Relaxed structures: Fm-3m Al(100) on C2/c BiVO4(010)

13 cells of Al(100) on 4 of BiVO4(010), with [05-1] along [001]; the film is strained by +0.9% and +0.8% in the plane and −0.8% along its normal. The learned potential PET-MAD placed the film on the substrate, for up to three pairs of terminations. DFT then relaxed up to 6 Å on each side of the interface, with the rest of the substrate held and the rest of the film rigid, and the same atoms of each slab alone.

The interface (Al78Bi32O128V32), relaxed in r2SCAN+rVV10:
270
Lattice="10.2208 0 0 0.0033 10.2354 0 0 0 48" pbc="T T F"
O 2.406 1.825 7.096
O 7.517 1.825 7.096
O 0.123 3.327 7.125
O 5.234 3.327 7.125
O 2.408 6.943 7.096
O 7.518 6.943 7.096
O 0.125 8.445 7.125
O 5.235 8.445 7.125
V 1.275 2.559 8.051
V 6.385 2.559 8.051
Bi 3.843 5.098 8.082
Bi 8.953 5.098 8.082
V 1.276 7.677 8.051
V 6.387 7.677 8.051
Bi 3.845 10.215 8.082
Bi 8.955 10.215 8.082
O 0.452 1.229 8.937
O 5.562 1.229 8.937
O 2.111 3.873 8.948
O 7.221 3.873 8.948
O 0.453 6.346 8.937
O 5.564 6.346 8.937
O 2.112 8.99 8.948
O 7.223 8.99 8.948
O 3.075 1.259 9.894
O 8.185 1.259 9.894
O 4.592 3.86 9.895
O 9.703 3.86 9.895
O 3.077 6.377 9.894
O 8.187 6.377 9.894
O 4.594 8.977 9.895
O 9.704 8.977 9.895
Bi 1.28 0.001 10.797
Bi 6.391 0.001 10.797
V 3.83 2.558 10.793
V 8.941 2.558 10.793
Bi 1.282 5.119 10.797
Bi 6.392 5.119 10.797
V 3.832 7.675 10.793
V 8.942 7.675 10.793
O 5.068 1.871 11.733
O 10.179 1.871 11.733
O 2.597 3.245 11.739
O 7.707 3.245 11.739
O 5.07 6.989 11.733
O 10.18 6.989 11.733
O 2.599 8.363 11.739
O 7.709 8.363 11.739
O 2.556 0.724 12.825
O 7.666 0.724 12.825
O 0.001 4.394 12.825
O 5.112 4.394 12.825
O 2.557 5.841 12.825
O 7.668 5.841 12.825
O 0.003 9.512 12.825
O 5.113 9.512 12.825
V 3.833 0 13.741
V 8.943 0 13.741
Bi 1.278 2.559 13.746
Bi 6.389 2.559 13.746
V 3.834 5.118 13.741
V 8.945 5.118 13.741
Bi 1.28 7.677 13.746
Bi 6.391 7.677 13.746
O 4.546 1.271 14.663
O 9.656 1.271 14.663
O 3.121 3.847 14.663
O 8.232 3.847 14.663
O 4.548 6.388 14.663
O 9.658 6.388 14.663
O 3.123 8.965 14.663
O 8.233 8.965 14.663
O 1.991 1.271 15.731
O 7.101 1.271 15.731
O 0.566 3.847 15.731
O 5.676 3.847 15.731
O 1.992 6.388 15.731
O 7.103 6.388 15.731
O 0.568 8.965 15.731
O 5.678 8.965 15.731
Bi 3.834 2.559 16.648
Bi 8.944 2.559 16.648
Bi 3.835 7.677 16.648
Bi 8.946 7.677 16.648
V 1.278 0 16.653
V 6.388 0 16.653
V 1.279 5.118 16.653
V 6.39 5.118 16.653
O 0.001 0.724 17.569
O 5.111 0.724 17.569
O 2.556 4.394 17.569
O 7.667 4.394 17.569
O 0.002 5.841 17.569
O 5.113 5.841 17.569
O 2.558 9.512 17.569
O 7.668 9.512 17.569
O 2.555 1.835 18.607
O 7.666 1.835 18.607
O 0.001 3.282 18.607
O 5.112 3.282 18.607
O 2.557 6.953 18.607
O 7.668 6.953 18.607
O 0.003 8.4 18.607
O 5.113 8.4 18.607
Bi 3.833 0 19.528
Bi 8.943 0 19.528
V 1.278 2.559 19.523
V 6.389 2.559 19.523
Bi 3.834 5.118 19.528
Bi 8.945 5.118 19.528
V 1.28 7.676 19.523
V 6.391 7.676 19.523
O 0.565 1.288 20.445
O 5.676 1.288 20.445
O 1.992 3.83 20.445
O 7.102 3.83 20.445
O 0.567 6.406 20.445
O 5.677 6.406 20.445
O 1.993 8.947 20.445
O 7.104 8.947 20.445
O 3.12 1.288 21.513
O 8.231 1.288 21.513
O 4.547 3.829 21.513
O 9.657 3.829 21.513
O 3.122 6.406 21.513
O 8.232 6.406 21.513
O 4.548 8.947 21.513
O 9.659 8.947 21.513
Bi 1.278 0 22.43
Bi 6.388 0 22.43
V 3.834 2.559 22.435
V 8.944 2.559 22.435
Bi 1.279 5.118 22.43
Bi 6.39 5.118 22.43
V 3.835 7.677 22.435
V 8.946 7.677 22.435
O 0 1.835 23.351
O 5.111 1.835 23.351
O 2.557 3.282 23.351
O 7.667 3.282 23.351
O 0.002 6.953 23.351
O 5.112 6.953 23.351
O 2.558 8.4 23.351
O 7.669 8.4 23.351
O 7.64 0.686 24.354
O 4.896 4.352 24.394
O 10.03 4.365 24.441
O 2.459 0.71 24.455
O 7.537 5.737 24.535
O 10.154 9.438 24.491
O 4.978 9.458 24.536
O 2.41 5.695 24.641
Bi 1.241 2.679 25.236
Bi 6.33 2.653 25.194
V 8.935 0.129 25.315
V 3.78 0.149 25.407
V 8.9 5.216 25.415
Bi 1.19 7.723 25.361
Bi 6.24 7.774 25.378
V 3.828 5.183 25.481
O 9.633 1.589 26.028
O 9.589 6.648 26.044
O 4.514 1.603 26.058
O 4.468 6.646 26.058
O 8.168 9.501 26.582
O 8.137 4.139 26.692
O 3.069 9.562 26.723
O 5.569 4.031 26.837
O 3.04 4.297 26.914
O 0.472 3.995 27.144
O 5.742 9.162 27.231
O 0.628 9.278 27.322
O 1.965 1.681 27.363
O 7.058 1.648 27.538
O 6.887 6.407 27.602
O 1.586 6.511 27.672
V 6.798 4.821 27.942
V 6.872 10.166 27.948
V 1.791 0.13 28.003
Bi 9.199 2.583 28.029
Bi 4.245 2.76 28.066
V 1.617 4.924 28.126
Bi 9.495 7.86 28.618
Bi 4.369 7.086 28.996
O 8.104 9.55 29.216
O 5.505 4.307 29.276
O 8.05 4.353 29.383
O 5.674 0.342 29.482
O 2.948 10.018 29.47
O 0.686 0.84 29.639
O 2.505 3.736 29.633
O 0.337 5.068 29.619
Al 4.469 9.454 30.241
Al 9.012 5.593 30.444
Al 1.919 0.287 30.878
Al 9.894 1.717 30.911
Al 7.599 3.324 30.868
Al 1.258 4.26 30.923
Al 5.162 5.004 30.896
Al 5.923 1.339 30.95
Al 3.435 2.773 31.021
Al 6.621 7.326 30.981
Al 8.217 9.694 31.008
Al 2.812 6.714 31.228
Al 0.409 8.104 31.167
Al 3.962 0.675 32.793
Al 9.437 3.837 32.807
Al 7.115 5.37 32.802
Al 6.226 9.356 32.809
Al 7.883 1.443 32.929
Al 1.566 2.264 32.88
Al 5.525 3.104 32.947
Al 0.734 6.139 32.939
Al 8.647 7.725 32.947
Al 0.02 10.153 32.941
Al 3.174 4.648 32.952
Al 4.754 7.014 33.043
Al 2.429 8.651 32.962
Al 1.984 0.34 34.91
Al 5.912 1.09 34.898
Al 9.832 1.885 34.918
Al 3.565 2.649 34.898
Al 7.493 3.444 34.899
Al 1.197 4.211 34.91
Al 5.135 5.042 34.927
Al 9.043 5.79 34.914
Al 2.751 6.611 34.946
Al 6.709 7.386 34.937
Al 0.415 8.158 34.919
Al 4.357 8.98 34.933
Al 8.265 9.728 34.885
Al 3.944 0.694 36.874
Al 7.875 1.481 36.874
Al 1.586 2.268 36.874
Al 5.517 3.056 36.874
Al 9.449 3.843 36.874
Al 3.159 4.63 36.874
Al 7.09 5.418 36.874
Al 0.801 6.205 36.874
Al 4.732 6.992 36.874
Al 8.664 7.78 36.874
Al 2.374 8.567 36.874
Al 6.306 9.354 36.874
Al 0.016 10.142 36.874
Al 1.979 0.3 38.874
Al 5.911 1.087 38.874
Al 9.842 1.875 38.874
Al 3.552 2.662 38.874
Al 7.484 3.449 38.874
Al 1.194 4.237 38.874
Al 5.126 5.024 38.874
Al 9.057 5.811 38.874
Al 2.767 6.599 38.874
Al 6.699 7.386 38.874
Al 0.409 8.173 38.874
Al 4.341 8.961 38.874
Al 8.272 9.748 38.874
Al 3.946 0.692 40.891
Al 7.877 1.479 40.891
Al 1.588 2.267 40.891
Al 5.519 3.054 40.891
Al 9.45 3.841 40.891
Al 3.161 4.629 40.891
Al 7.092 5.416 40.891
Al 0.803 6.203 40.891
Al 4.734 6.991 40.891
Al 8.665 7.778 40.891
Al 2.376 8.565 40.891
Al 6.307 9.353 40.891
Al 0.018 10.14 40.891

The strained slab of Fm-3m Al(100) alone (Al78), relaxed in r2SCAN+rVV10:
78
Lattice="10.2208 0 0 0.0033 10.2354 0 0 0 23.04" pbc="T T F"
Al 1.983 0.306 6.577
Al 5.914 1.093 6.577
Al 9.846 1.881 6.577
Al 3.556 2.668 6.577
Al 7.487 3.456 6.577
Al 1.198 4.243 6.577
Al 5.129 5.03 6.577
Al 9.061 5.818 6.577
Al 2.771 6.605 6.577
Al 6.703 7.392 6.577
Al 0.413 8.18 6.577
Al 4.344 8.967 6.577
Al 8.276 9.754 6.577
Al 3.948 0.7 8.575
Al 7.88 1.487 8.575
Al 1.59 2.275 8.575
Al 5.522 3.062 8.575
Al 9.453 3.849 8.575
Al 3.164 4.637 8.575
Al 7.095 5.424 8.575
Al 0.805 6.211 8.575
Al 4.737 6.999 8.575
Al 8.668 7.786 8.575
Al 2.379 8.573 8.575
Al 6.31 9.361 8.575
Al 0.02 10.148 8.575
Al 1.982 0.306 10.559
Al 5.914 1.094 10.559
Al 9.845 1.881 10.559
Al 3.556 2.668 10.559
Al 7.487 3.456 10.559
Al 1.198 4.243 10.559
Al 5.129 5.03 10.559
Al 9.06 5.818 10.559
Al 2.771 6.605 10.559
Al 6.702 7.392 10.559
Al 0.413 8.18 10.559
Al 4.344 8.967 10.559
Al 8.275 9.754 10.559
Al 3.948 0.7 12.522
Al 7.879 1.487 12.522
Al 1.59 2.275 12.522
Al 5.521 3.062 12.522
Al 9.452 3.849 12.522
Al 3.163 4.637 12.522
Al 7.094 5.424 12.522
Al 0.805 6.211 12.522
Al 4.736 6.999 12.522
Al 8.667 7.786 12.522
Al 2.378 8.573 12.522
Al 6.309 9.361 12.522
Al 0.02 10.148 12.522
Al 1.983 0.306 14.522
Al 5.914 1.094 14.522
Al 9.845 1.881 14.522
Al 3.556 2.668 14.522
Al 7.487 3.456 14.522
Al 1.198 4.243 14.522
Al 5.129 5.03 14.522
Al 9.061 5.818 14.522
Al 2.771 6.605 14.522
Al 6.702 7.392 14.522
Al 0.413 8.18 14.522
Al 4.344 8.967 14.522
Al 8.276 9.754 14.522
Al 3.95 0.698 16.538
Al 7.881 1.486 16.538
Al 1.591 2.273 16.538
Al 5.523 3.06 16.538
Al 9.454 3.848 16.538
Al 3.165 4.635 16.538
Al 7.096 5.422 16.538
Al 0.806 6.21 16.538
Al 4.738 6.997 16.538
Al 8.669 7.784 16.538
Al 2.38 8.572 16.538
Al 6.311 9.359 16.538
Al 0.022 10.146 16.538

The interface (Al78Bi32O128V32), relaxed in r2SCAN+rVV10:
270
Lattice="10.2208 0 0 0.0033 10.2354 0 0 0 48" pbc="T T F"
O 2.017 1.145 7.109
O 7.127 1.145 7.109
O 0.517 3.979 7.114
O 5.628 3.979 7.114
O 2.018 6.263 7.109
O 7.129 6.263 7.109
O 0.519 9.097 7.114
O 5.629 9.097 7.114
V 1.276 0.001 8.051
V 6.386 0.001 8.051
Bi 3.841 2.563 8.085
Bi 8.951 2.563 8.085
V 1.277 5.119 8.051
V 6.388 5.119 8.051
Bi 3.843 7.68 8.085
Bi 8.953 7.68 8.085
O 2.606 4.291 8.938
O 7.717 4.291 8.938
O 2.608 9.409 8.938
O 7.718 9.409 8.938
O 5.075 0.831 8.957
O 10.186 0.831 8.957
O 5.077 5.949 8.957
O 10.188 5.949 8.957
O 2.585 1.801 9.897
O 7.695 1.801 9.897
O 5.09 3.321 9.89
O 10.201 3.321 9.89
O 2.587 6.919 9.897
O 7.697 6.919 9.897
O 5.092 8.439 9.89
O 10.202 8.439 9.89
Bi 3.835 -0.001 10.794
Bi 8.945 -0.001 10.794
V 1.279 2.558 10.792
V 6.389 2.558 10.792
Bi 3.837 5.117 10.794
Bi 8.947 5.117 10.794
V 1.281 7.675 10.792
V 6.391 7.675 10.792
O 0.594 1.327 11.738
O 5.704 1.327 11.738
O 1.96 3.794 11.732
O 7.07 3.794 11.732
O 0.595 6.445 11.738
O 5.705 6.445 11.738
O 1.961 8.912 11.732
O 7.072 8.912 11.732
O 3.12 1.288 12.84
O 8.231 1.288 12.84
O 4.547 3.829 12.84
O 9.657 3.829 12.84
O 3.122 6.406 12.84
O 8.232 6.406 12.84
O 4.548 8.947 12.84
O 9.659 8.947 12.84
Bi 1.278 0 13.757
Bi 6.388 0 13.757
V 3.834 2.559 13.762
V 8.944 2.559 13.762
Bi 1.279 5.118 13.757
Bi 6.39 5.118 13.757
V 3.835 7.677 13.762
V 8.946 7.677 13.762
O 0 1.835 14.678
O 5.111 1.835 14.678
O 2.557 3.282 14.678
O 7.667 3.282 14.678
O 0.002 6.953 14.678
O 5.112 6.953 14.678
O 2.558 8.4 14.678
O 7.669 8.4 14.678
O 2.556 0.724 15.717
O 7.666 0.724 15.717
O 0.001 4.394 15.717
O 5.112 4.394 15.717
O 2.557 5.841 15.717
O 7.668 5.841 15.717
O 0.003 9.512 15.717
O 5.113 9.512 15.717
V 3.833 0 16.633
V 8.943 0 16.633
Bi 1.278 2.559 16.638
Bi 6.389 2.559 16.638
V 3.834 5.118 16.633
V 8.945 5.118 16.633
Bi 1.28 7.677 16.638
Bi 6.391 7.677 16.638
O 4.546 1.271 17.554
O 9.656 1.271 17.554
O 3.121 3.847 17.554
O 8.232 3.847 17.554
O 4.548 6.388 17.554
O 9.658 6.388 17.554
O 3.123 8.965 17.554
O 8.233 8.965 17.554
O 1.991 1.271 18.622
O 7.101 1.271 18.622
O 0.566 3.847 18.622
O 5.676 3.847 18.622
O 1.992 6.388 18.622
O 7.103 6.388 18.622
O 0.568 8.965 18.622
O 5.678 8.965 18.622
V 1.278 0 19.544
V 6.388 0 19.544
Bi 3.834 2.559 19.539
Bi 8.944 2.559 19.539
V 1.279 5.118 19.544
V 6.39 5.118 19.544
Bi 3.835 7.677 19.539
Bi 8.946 7.677 19.539
O 0.001 0.724 20.46
O 5.111 0.724 20.46
O 2.556 4.394 20.46
O 7.667 4.394 20.46
O 0.002 5.841 20.46
O 5.113 5.841 20.46
O 2.558 9.512 20.46
O 7.668 9.512 20.46
O 2.555 1.835 21.499
O 7.666 1.835 21.499
O 0.001 3.282 21.499
O 5.112 3.282 21.499
O 2.557 6.953 21.499
O 7.668 6.953 21.499
O 0.003 8.4 21.499
O 5.113 8.4 21.499
Bi 3.833 0 22.42
Bi 8.943 0 22.42
V 1.278 2.559 22.415
V 6.389 2.559 22.415
Bi 3.834 5.118 22.42
Bi 8.945 5.118 22.42
V 1.28 7.676 22.415
V 6.391 7.676 22.415
O 0.565 1.288 23.337
O 5.676 1.288 23.337
O 1.992 3.83 23.337
O 7.102 3.83 23.337
O 0.567 6.406 23.337
O 5.677 6.406 23.337
O 1.993 8.947 23.337
O 7.104 8.947 23.337
O 3.147 1.152 24.378
O 8.219 1.22 24.438
O 9.697 3.715 24.402
O 4.597 3.75 24.37
O 3.107 6.33 24.445
O 8.303 6.316 24.473
O 4.619 8.819 24.497
O 9.71 8.811 24.5
V 3.798 2.509 25.231
Bi 1.229 5.098 25.197
V 8.834 2.548 25.334
Bi 6.332 10.117 25.303
Bi 1.202 10.172 25.281
Bi 6.379 5.133 25.375
V 8.871 7.626 25.439
V 3.695 7.659 25.39
O 2.395 3.235 25.947
O 7.45 3.278 26.123
O 2.308 8.39 26.103
O 7.488 8.374 26.097
O 4.868 1.842 26.41
O 9.893 1.75 26.505
O 9.938 6.876 26.628
O 4.573 6.883 26.678
O 10.092 4.237 27.071
O 5.112 4.458 27.254
O 7.616 5.807 27.252
O 4.768 9.511 27.258
O 10 9.565 27.284
O 2.283 0.778 27.383
O 7.48 0.803 27.501
O 2.4 5.416 27.543
V 9.126 0.632 27.971
Bi 1.439 2.92 28.024
V 9.037 5.267 27.984
V 3.982 5.63 27.993
Bi 6.159 2.7 28.123
V 3.651 0.091 28.166
Bi 0.989 7.883 28.404
Bi 6.694 8.302 28.886
O 10.055 1.802 29.127
O 4.391 1.382 29.174
O 8.387 4.169 29.215
O 10.156 6.006 29.258
O 4.517 6.812 29.466
O 3.939 4.412 29.624
O 2.938 9.289 29.56
O 8.627 9.901 29.634
Al 3.377 7.737 30.583
Al 9.645 8.759 30.742
Al 2.644 3.851 30.798
Al 4.956 5.436 30.758
Al 0.948 6.125 30.801
Al 0.27 2.103 30.866
Al 8.778 4.497 30.931
Al 7.951 0.664 31.03
Al 4.257 1.458 30.993
Al 1.874 10.055 30.956
Al 6.513 2.961 31.187
Al 7.364 6.921 31.181
Al 5.748 9.319 31.269
Al 2.192 1.852 32.834
Al 0.634 4.163 32.777
Al 3.001 5.782 32.793
Al 9.368 6.559 32.842
Al 1.432 8.108 32.802
Al 10.049 0.237 32.886
Al 8.533 2.59 32.91
Al 4.508 3.444 32.916
Al 6.891 4.958 32.946
Al 5.288 7.302 32.937
Al 3.719 9.689 32.916
Al 7.767 8.912 32.997
Al 6.114 1.054 33.067
Al 8.893 4.585 34.847
Al 8.105 0.656 34.919
Al 4.13 1.455 34.887
Al 0.252 2.227 34.879
Al 6.525 3.023 34.931
Al 2.554 3.811 34.866
Al 4.934 5.375 34.905
Al 1.041 6.15 34.865
Al 7.308 6.942 34.903
Al 3.34 7.74 34.877
Al 9.713 8.495 34.888
Al 5.737 9.282 34.911
Al 1.784 10.101 34.875
Al 10.057 0.253 36.85
Al 6.127 1.04 36.85
Al 2.196 1.827 36.85
Al 8.486 2.615 36.85
Al 4.555 3.402 36.85
Al 0.624 4.189 36.85
Al 6.914 4.977 36.85
Al 2.983 5.764 36.85
Al 9.273 6.551 36.85
Al 5.342 7.339 36.85
Al 1.411 8.126 36.85
Al 7.702 8.913 36.85
Al 3.771 9.701 36.85
Al 8.093 0.646 38.85
Al 4.162 1.434 38.85
Al 0.231 2.221 38.85
Al 6.521 3.008 38.85
Al 2.59 3.796 38.85
Al 8.88 4.583 38.85
Al 4.949 5.37 38.85
Al 1.018 6.158 38.85
Al 7.308 6.945 38.85
Al 3.378 7.732 38.85
Al 9.668 8.52 38.85
Al 5.737 9.307 38.85
Al 1.806 10.094 38.85
Al 10.059 0.254 40.867
Al 6.128 1.042 40.867
Al 2.197 1.829 40.867
Al 8.488 2.616 40.867
Al 4.557 3.404 40.867
Al 0.626 4.191 40.867
Al 6.916 4.978 40.867
Al 2.985 5.766 40.867
Al 9.275 6.553 40.867
Al 5.344 7.34 40.867
Al 1.413 8.128 40.867
Al 7.703 8.915 40.867
Al 3.772 9.702 40.867
